Relaxed structures from a DFT study of Pd on Co's site in Co (P63/mmc)

They can include metastable forms and reference structures, such as a clean host or a free molecule. Learned potentials proposed many of the starting structures, and made any amorphous part.

A periodic cell (Co95Pd, net moment 161.8 μB), relaxed in RPBE:
96
Lattice="10.0649 0 0 -5.0325 8.7165 0 0 0 12.2159" pbc="T T T"
Co 2.567 1.443 1.013
Co 7.505 1.443 1.013
Pd 0.003 1.454 1.013
Co 5.036 1.455 1.013
Co 3.783 3.636 1.013
Co 6.289 3.636 1.013
Co -1.269 3.679 1.013
Co 1.276 3.679 1.013
Co -2.513 5.812 1.013
Co 0.003 5.822 1.013
Co 2.52 5.812 1.013
Co 5.036 5.806 1.013
Co -3.738 7.956 1.013
Co -1.246 7.987 1.013
Co 1.253 7.987 1.013
Co 3.745 7.956 1.013
Co 2.522 2.908 3.047
Co 5.036 2.907 3.049
Co 7.55 2.908 3.047
Co 3.778 5.086 3.049
Co 6.294 5.086 3.049
Co 5.036 7.262 3.047
Co 1.288 0.712 3.091
Co 3.784 0.726 3.054
Co 6.288 0.726 3.054
Co 8.784 0.712 3.092
Co 0.004 2.937 3.091
Co -1.256 5.092 3.054
Co 1.263 5.092 3.054
Co -2.508 7.261 3.054
Co 0.004 7.265 3.055
Co 2.515 7.261 3.054
Co 0.004 1.454 5.109
Co 2.524 1.457 5.087
Co 5.036 1.455 5.089
Co 7.548 1.457 5.087
Co -1.259 3.635 5.087
Co 1.267 3.635 5.087
Co 3.779 3.634 5.085
Co 6.293 3.634 5.085
Co -2.513 5.812 5.088
Co 0.004 5.813 5.091
Co 2.521 5.812 5.088
Co 5.036 5.811 5.085
Co -3.771 7.986 5.087
Co -1.254 7.991 5.091
Co 1.261 7.991 5.091
Co 3.778 7.986 5.087
Co 1.266 0.725 7.121
Co 3.781 0.727 7.12
Co 6.292 0.727 7.121
Co 8.807 0.725 7.121
Co 0.004 2.911 7.121
Co 2.521 2.908 7.12
Co 5.036 2.908 7.12
Co 7.551 2.908 7.121
Co -1.255 5.089 7.121
Co 1.262 5.089 7.12
Co 3.779 5.085 7.12
Co 6.294 5.086 7.121
Co -2.51 7.264 7.121
Co 0.004 7.265 7.121
Co 2.518 7.264 7.121
Co 5.036 7.263 7.121
Co 0.004 1.454 9.133
Co 2.524 1.457 9.155
Co 5.036 1.455 9.154
Co 7.548 1.457 9.155
Co -1.259 3.635 9.154
Co 1.267 3.635 9.154
Co 3.779 3.634 9.157
Co 6.293 3.634 9.157
Co -2.513 5.812 9.153
Co 0.004 5.813 9.151
Co 2.521 5.812 9.153
Co 5.036 5.811 9.157
Co -3.771 7.986 9.155
Co -1.254 7.991 9.151
Co 1.261 7.991 9.151
Co 3.779 7.986 9.155
Co 1.288 0.713 11.15
Co 3.784 0.726 11.187
Co 6.288 0.726 11.187
Co 8.784 0.712 11.15
Co 0.003 2.937 11.15
Co 2.522 2.908 11.194
Co 5.036 2.907 11.192
Co 7.55 2.908 11.194
Co -1.256 5.092 11.187
Co 1.263 5.092 11.187
Co 3.778 5.086 11.192
Co 6.294 5.086 11.193
Co -2.508 7.26 11.187
Co 0.004 7.265 11.186
Co 2.515 7.26 11.187
Co 5.036 7.262 11.194

A periodic cell (Co95Pd, net moment 156.7 μB), relaxed in RPBE:
96
Lattice="10.0649 0 0 -5.0325 8.7165 0 0 0 12.2159" pbc="T T T"
Co 2.564 1.443 1.018
Co 7.501 1.443 1.018
Pd 0 1.453 1.018
Co 5.032 1.453 1.018
Co 3.78 3.635 1.018
Co 6.285 3.635 1.018
Co -1.273 3.678 1.018
Co 1.273 3.678 1.018
Co -2.517 5.811 1.018
Co 0 5.82 1.018
Co 2.517 5.811 1.018
Co 5.032 5.805 1.018
Co -3.742 7.954 1.018
Co -1.25 7.986 1.018
Co 1.25 7.986 1.018
Co 3.742 7.954 1.018
Co 1.285 0.711 3.098
Co 3.781 0.724 3.06
Co 6.284 0.724 3.06
Co 8.78 0.711 3.098
Co 0 2.936 3.098
Co 2.518 2.907 3.054
Co 5.032 2.906 3.055
Co 7.547 2.907 3.054
Co -1.26 5.091 3.06
Co 1.26 5.091 3.06
Co 3.775 5.085 3.055
Co 6.29 5.085 3.055
Co -2.511 7.259 3.06
Co 0 7.264 3.06
Co 2.511 7.259 3.06
Co 5.032 7.261 3.054
Co 0 1.453 5.113
Co 2.521 1.456 5.093
Co 5.032 1.454 5.094
Co 7.544 1.456 5.093
Co -1.263 3.634 5.093
Co 1.263 3.634 5.093
Co 3.775 3.633 5.09
Co 6.289 3.633 5.09
Co -2.517 5.811 5.094
Co 0 5.811 5.096
Co 2.517 5.811 5.094
Co 5.032 5.81 5.09
Co -3.775 7.985 5.093
Co -1.258 7.99 5.096
Co 1.258 7.99 5.096
Co 3.775 7.985 5.093
Co 1.262 0.724 7.126
Co 3.777 0.725 7.126
Co 6.288 0.725 7.126
Co 8.803 0.724 7.126
Co 0 2.91 7.126
Co 2.517 2.906 7.126
Co 5.032 2.906 7.126
Co 7.548 2.906 7.126
Co -1.258 5.088 7.126
Co 1.258 5.088 7.126
Co 3.775 5.084 7.126
Co 6.29 5.084 7.126
Co -2.513 7.262 7.126
Co 0 7.264 7.126
Co 2.514 7.262 7.126
Co 5.032 7.262 7.126
Co 0 1.453 9.139
Co 2.521 1.456 9.159
Co 5.032 1.454 9.158
Co 7.544 1.456 9.159
Co -1.263 3.634 9.159
Co 1.263 3.634 9.159
Co 3.775 3.633 9.161
Co 6.289 3.633 9.161
Co -2.517 5.811 9.158
Co 0 5.811 9.156
Co 2.517 5.811 9.158
Co 5.032 5.81 9.161
Co -3.775 7.985 9.159
Co -1.258 7.99 9.156
Co 1.258 7.99 9.156
Co 3.775 7.985 9.159
Co 1.285 0.711 11.154
Co 3.781 0.724 11.192
Co 6.284 0.724 11.192
Co 8.78 0.711 11.154
Co 0 2.936 11.154
Co 2.518 2.907 11.198
Co 5.032 2.906 11.197
Co 7.547 2.907 11.198
Co -1.26 5.091 11.192
Co 1.26 5.091 11.192
Co 3.775 5.085 11.197
Co 6.29 5.085 11.197
Co -2.511 7.259 11.192
Co 0 7.264 11.192
Co 2.511 7.259 11.192
Co 5.032 7.261 11.198

A periodic cell (Co95Pd, net moment 150.1 μB), relaxed in PBEsol:
96
Lattice="9.825 0 0 -4.9125 8.5087 0 0 0 11.9028" pbc="T T T"
Pd 0 1.418 0.992
Co 2.502 1.41 0.992
Co 4.912 1.418 0.992
Co 7.323 1.41 0.992
Co 3.689 3.548 0.992
Co 6.136 3.548 0.992
Co -1.244 3.589 0.992
Co 1.244 3.589 0.992
Co -2.456 5.673 0.992
Co 0 5.68 0.992
Co 2.456 5.673 0.992
Co 4.912 5.667 0.992
Co -3.655 7.764 0.992
Co -1.221 7.796 0.992
Co 1.221 7.796 0.992
Co 3.655 7.764 0.992
Co 1.254 0.694 3.019
Co 3.691 0.707 2.982
Co 6.134 0.707 2.982
Co 8.571 0.694 3.019
Co 2.458 2.837 2.975
Co 4.912 2.836 2.977
Co 7.367 2.837 2.975
Co 0 2.866 3.019
Co -1.23 4.97 2.982
Co 1.23 4.97 2.982
Co 3.684 4.963 2.977
Co 6.141 4.963 2.977
Co -2.452 7.086 2.982
Co 0 7.091 2.981
Co 2.452 7.086 2.982
Co 4.912 7.089 2.975
Co 0 1.418 4.976
Co 2.461 1.421 4.965
Co 4.912 1.419 4.963
Co 7.364 1.421 4.965
Co -1.233 3.548 4.965
Co 1.233 3.548 4.965
Co 3.685 3.546 4.96
Co 6.14 3.546 4.96
Co -2.457 5.672 4.963
Co 0 5.673 4.965
Co 2.457 5.672 4.963
Co 4.912 5.671 4.96
Co -3.684 7.794 4.965
Co -1.228 7.799 4.965
Co 1.228 7.799 4.965
Co 3.684 7.794 4.965
Co 1.231 0.707 6.943
Co 3.687 0.707 6.943
Co 6.138 0.707 6.943
Co 8.594 0.707 6.943
Co 0 2.84 6.943
Co 2.458 2.837 6.943
Co 4.912 2.837 6.943
Co 7.367 2.837 6.943
Co -1.228 4.966 6.943
Co 1.228 4.966 6.943
Co 3.685 4.963 6.943
Co 6.14 4.963 6.943
Co -2.453 7.09 6.943
Co 0 7.091 6.943
Co 2.453 7.09 6.943
Co 4.912 7.089 6.943
Co 0 1.418 8.911
Co 2.461 1.421 8.922
Co 4.912 1.419 8.923
Co 7.364 1.421 8.922
Co -1.233 3.548 8.922
Co 1.233 3.548 8.922
Co 3.685 3.546 8.927
Co 6.14 3.546 8.927
Co -2.457 5.672 8.923
Co 0 5.673 8.922
Co 2.457 5.672 8.923
Co 4.912 5.671 8.927
Co -3.684 7.794 8.922
Co -1.228 7.799 8.922
Co 1.228 7.799 8.922
Co 3.684 7.794 8.922
Co 1.254 0.694 10.868
Co 3.691 0.707 10.905
Co 6.134 0.707 10.905
Co 8.571 0.694 10.868
Co 2.458 2.837 10.911
Co 4.912 2.836 10.91
Co 7.367 2.837 10.911
Co 0 2.866 10.868
Co -1.23 4.97 10.905
Co 1.23 4.97 10.905
Co 3.684 4.963 10.91
Co 6.141 4.963 10.91
Co -2.452 7.086 10.905
Co 0 7.091 10.906
Co 2.452 7.086 10.905
Co 4.912 7.089 10.911
